Relaxed structures: Pbca PdS2(001) on P-4m2 AlInP2(112) [zincblende (110)]

3 cells of PdS2(001) on 2 of AlInP2(112), with [010] along [1-10]; the film is strained by +1.8% and −2.4% in the plane and +1.2% along its normal. The learned potential PET-MAD placed the film on the substrate, for up to three pairs of terminations. DFT then relaxed up to 6 Å on each side of the interface, with the rest of the substrate held and the rest of the film rigid, and the same atoms of each slab alone.

The interface (18 Al, 18 In, 36 P, 36 Pd and 72 S atoms), relaxed in r2SCAN+rVV10:
180
Lattice="5.6563 0 0 0 16.0433 0 0 0 53.76" pbc="T T F"
P 4.181 5.844 7.28
P 4.181 13.866 7.28
P 3.98 2.04 7.442
P 3.98 10.062 7.442
Al 5.234 3.911 8.005
In 5.264 7.989 7.959
Al 5.234 11.933 8.005
In 5.264 16.011 7.959
Al 2.815 1.945 9.503
P 1.394 3.85 9.481
In 2.826 5.938 9.456
Al 2.815 9.967 9.503
P 1.394 11.872 9.481
In 2.826 13.959 9.456
P 1.422 0.022 9.674
P 1.422 8.043 9.674
P 4.225 1.855 11.457
P 4.225 9.877 11.457
In 5.631 3.963 11.599
P 4.2 6.053 11.626
Al 5.641 7.956 11.59
In 5.631 11.985 11.599
P 4.2 14.075 11.626
Al 5.641 15.978 11.59
P 1.414 7.875 13.481
P 1.414 15.897 13.481
In 2.828 1.949 13.571
Al 2.828 5.96 13.571
In 2.828 9.971 13.571
Al 2.828 13.982 13.571
P 1.414 4.045 13.661
P 1.414 12.067 13.661
P 4.242 5.881 15.486
P 4.242 13.903 15.486
Al 0 3.966 15.576
In 0 7.977 15.576
Al 0 11.988 15.576
In 0 15.998 15.576
P 4.242 2.051 15.666
P 4.242 10.073 15.666
P 1.414 3.887 17.491
P 1.414 11.908 17.491
Al 2.828 1.972 17.581
In 2.828 5.983 17.581
Al 2.828 9.993 17.581
In 2.828 14.004 17.581
P 1.414 0.057 17.671
P 1.414 8.079 17.671
P 4.201 1.874 19.524
P 4.231 9.919 19.513
In 5.632 3.954 19.562
P 4.254 6.083 19.648
Al 5.65 8.01 19.591
In 0.013 12.007 19.603
Al 0.012 16.034 19.591
P 4.265 14.112 19.663
Al 2.818 6.022 21.54
P 1.403 7.925 21.54
P 1.419 15.922 21.534
In 2.842 9.998 21.641
Al 2.894 14.034 21.609
In 2.825 1.985 21.689
P 1.41 4.094 21.658
P 1.485 12.131 21.686
Al 5.258 4.009 23.141
In 5.306 16.012 23.349
Al 5.591 12.229 23.447
P 3.948 5.868 23.562
In 5.535 7.756 23.572
P 4.514 10.127 23.581
P 3.994 13.896 23.676
P 4.141 2.122 23.855
S 3.501 10.299 25.478
S 0.727 11.916 25.741
S 0.491 6.777 26.241
Pd 2.913 12.547 26.151
S 3.279 5.118 26.291
S 3.453 15.88 26.341
S 0.618 1.36 26.425
Pd 5.578 9.886 26.607
Pd 0.017 15.204 26.801
Pd 5.523 4.615 26.885
Pd 2.659 7.306 26.923
S 5.06 12.983 26.998
Pd 2.77 1.9 27.111
S 2.219 14.491 27.288
S 4.832 7.899 27.457
S 4.961 2.488 27.616
S 2.048 4.065 27.643
S 1.905 9.38 27.726
S 1.887 1.312 29.987
S 4.713 5.086 29.987
S 1.884 6.665 29.991
S 4.722 10.425 29.96
S 1.884 12.032 29.956
S 4.716 15.759 29.962
Pd 2.514 9.875 30.546
Pd 5.343 1.86 30.596
Pd 2.513 4.535 30.614
Pd 5.345 7.215 30.61
Pd 5.349 12.553 30.621
Pd 2.521 15.233 30.614
S 3.153 2.408 31.236
S 0.322 3.994 31.241
S 3.153 7.755 31.236
S 0.322 9.342 31.241
S 3.153 13.103 31.236
S 0.322 14.689 31.241
S 0.322 1.32 33.8
S 3.157 5.085 33.801
S 0.322 6.668 33.8
S 3.157 10.432 33.801
S 0.322 12.016 33.8
S 3.157 15.78 33.801
Pd 2.52 1.864 34.427
Pd 5.349 4.537 34.429
Pd 2.52 7.212 34.427
Pd 5.349 9.885 34.429
Pd 2.52 12.559 34.427
Pd 5.349 15.233 34.429
S 4.717 2.407 35.055
S 1.887 3.993 35.054
S 4.717 7.755 35.055
S 1.887 9.341 35.054
S 4.717 13.102 35.055
S 1.887 14.688 35.054
S 1.882 1.315 37.618
S 4.718 5.082 37.615
S 1.882 6.663 37.618
S 4.718 10.43 37.615
S 1.882 12.011 37.618
S 4.718 15.777 37.615
Pd 5.347 1.865 38.242
Pd 2.52 4.537 38.246
Pd 5.347 7.213 38.242
Pd 2.52 9.885 38.246
Pd 5.347 12.56 38.242
Pd 2.52 15.233 38.246
S 3.153 2.408 38.866
S 0.322 3.994 38.871
S 3.153 7.755 38.866
S 0.322 9.342 38.871
S 3.153 13.103 38.866
S 0.322 14.689 38.871
S 0.322 1.32 41.43
S 3.157 5.085 41.431
S 0.322 6.668 41.43
S 3.157 10.432 41.431
S 0.322 12.016 41.43
S 3.157 15.78 41.431
Pd 2.52 1.864 42.057
Pd 5.349 4.537 42.059
Pd 2.52 7.212 42.057
Pd 5.349 9.885 42.059
Pd 2.52 12.559 42.057
Pd 5.349 15.233 42.059
S 4.713 2.409 42.678
S 1.889 3.994 42.678
S 4.713 7.756 42.678
S 1.889 9.342 42.678
S 4.713 13.104 42.678
S 1.889 14.69 42.678
S 1.881 1.317 45.227
S 4.711 5.079 45.227
S 1.881 6.665 45.227
S 4.711 10.427 45.227
S 1.881 12.013 45.227
S 4.711 15.774 45.227
Pd 5.343 1.869 45.825
Pd 2.514 4.527 45.827
Pd 5.343 7.216 45.825
Pd 2.514 9.875 45.827
Pd 5.343 12.564 45.825
Pd 2.514 15.223 45.827
S 3.151 2.401 46.482
S 0.324 3.995 46.484
S 3.151 7.749 46.482
S 0.324 9.342 46.484
S 3.151 13.096 46.482
S 0.324 14.69 46.484

The strained slab of Pbca PdS2(001) alone (36 Pd and 72 S atoms), relaxed in r2SCAN+rVV10:
108
Lattice="5.6563 0 0 0 16.0433 0 0 0 33.6" pbc="T T F"
S 0.269 1.32 6.644
S 3.098 5.078 6.644
S 0.27 6.668 6.643
S 3.098 10.427 6.644
S 0.269 12.016 6.644
S 3.097 15.774 6.645
Pd 2.457 1.851 7.316
Pd 5.285 4.548 7.315
Pd 2.457 7.198 7.314
Pd 5.285 9.896 7.314
Pd 2.457 12.546 7.316
Pd 5.285 15.244 7.316
S 4.654 2.403 7.913
S 1.825 3.996 7.913
S 4.654 7.751 7.912
S 1.826 9.344 7.912
S 4.654 13.098 7.913
S 1.825 14.691 7.913
S 1.831 1.323 10.442
S 4.659 5.08 10.443
S 1.831 6.67 10.442
S 4.659 10.428 10.443
S 1.831 12.018 10.442
S 4.659 15.776 10.443
Pd 5.294 1.865 11.07
Pd 2.464 4.539 11.072
Pd 5.294 7.213 11.07
Pd 2.465 9.886 11.072
Pd 5.294 12.561 11.07
Pd 2.465 15.234 11.072
S 3.101 2.409 11.701
S 0.27 3.995 11.706
S 3.101 7.757 11.701
S 0.27 9.343 11.706
S 3.101 13.104 11.701
S 0.27 14.691 11.706
S 0.271 1.321 14.264
S 3.106 5.086 14.266
S 0.271 6.669 14.264
S 3.106 10.434 14.266
S 0.271 12.017 14.264
S 3.106 15.781 14.266
Pd 2.469 1.865 14.892
Pd 5.297 4.538 14.893
Pd 2.469 7.213 14.892
Pd 5.297 9.886 14.893
Pd 2.469 12.561 14.892
Pd 5.297 15.234 14.893
S 4.665 2.408 15.52
S 1.836 3.994 15.519
S 4.665 7.756 15.52
S 1.836 9.342 15.519
S 4.665 13.104 15.52
S 1.836 14.69 15.519
S 1.831 1.317 18.083
S 4.666 5.083 18.079
S 1.831 6.664 18.083
S 4.666 10.431 18.079
S 1.831 12.012 18.083
S 4.666 15.779 18.079
Pd 5.295 1.866 18.706
Pd 2.468 4.538 18.711
Pd 5.295 7.214 18.706
Pd 2.468 9.886 18.711
Pd 5.295 12.562 18.706
Pd 2.468 15.234 18.711
S 3.101 2.409 19.331
S 0.27 3.995 19.336
S 3.101 7.757 19.331
S 0.27 9.343 19.336
S 3.101 13.104 19.331
S 0.27 14.691 19.336
S 0.271 1.321 21.894
S 3.106 5.086 21.896
S 0.271 6.669 21.894
S 3.106 10.434 21.896
S 0.271 12.017 21.894
S 3.106 15.781 21.896
Pd 2.469 1.865 22.521
Pd 5.297 4.538 22.523
Pd 2.469 7.213 22.521
Pd 5.297 9.886 22.523
Pd 2.469 12.561 22.521
Pd 5.297 15.234 22.523
S 4.662 2.41 23.143
S 1.837 3.995 23.143
S 4.662 7.758 23.143
S 1.837 9.343 23.143
S 4.662 13.105 23.143
S 1.837 14.691 23.143
S 1.829 1.318 25.692
S 4.659 5.08 25.692
S 1.829 6.666 25.692
S 4.659 10.428 25.692
S 1.829 12.014 25.692
S 4.659 15.776 25.692
Pd 5.291 1.87 26.29
Pd 2.463 4.529 26.292
Pd 5.291 7.218 26.29
Pd 2.463 9.876 26.292
Pd 5.291 12.565 26.29
Pd 2.463 15.224 26.292
S 3.1 2.402 26.947
S 0.272 3.996 26.949
S 3.1 7.75 26.947
S 0.272 9.344 26.949
S 3.1 13.098 26.947
S 0.272 14.692 26.949
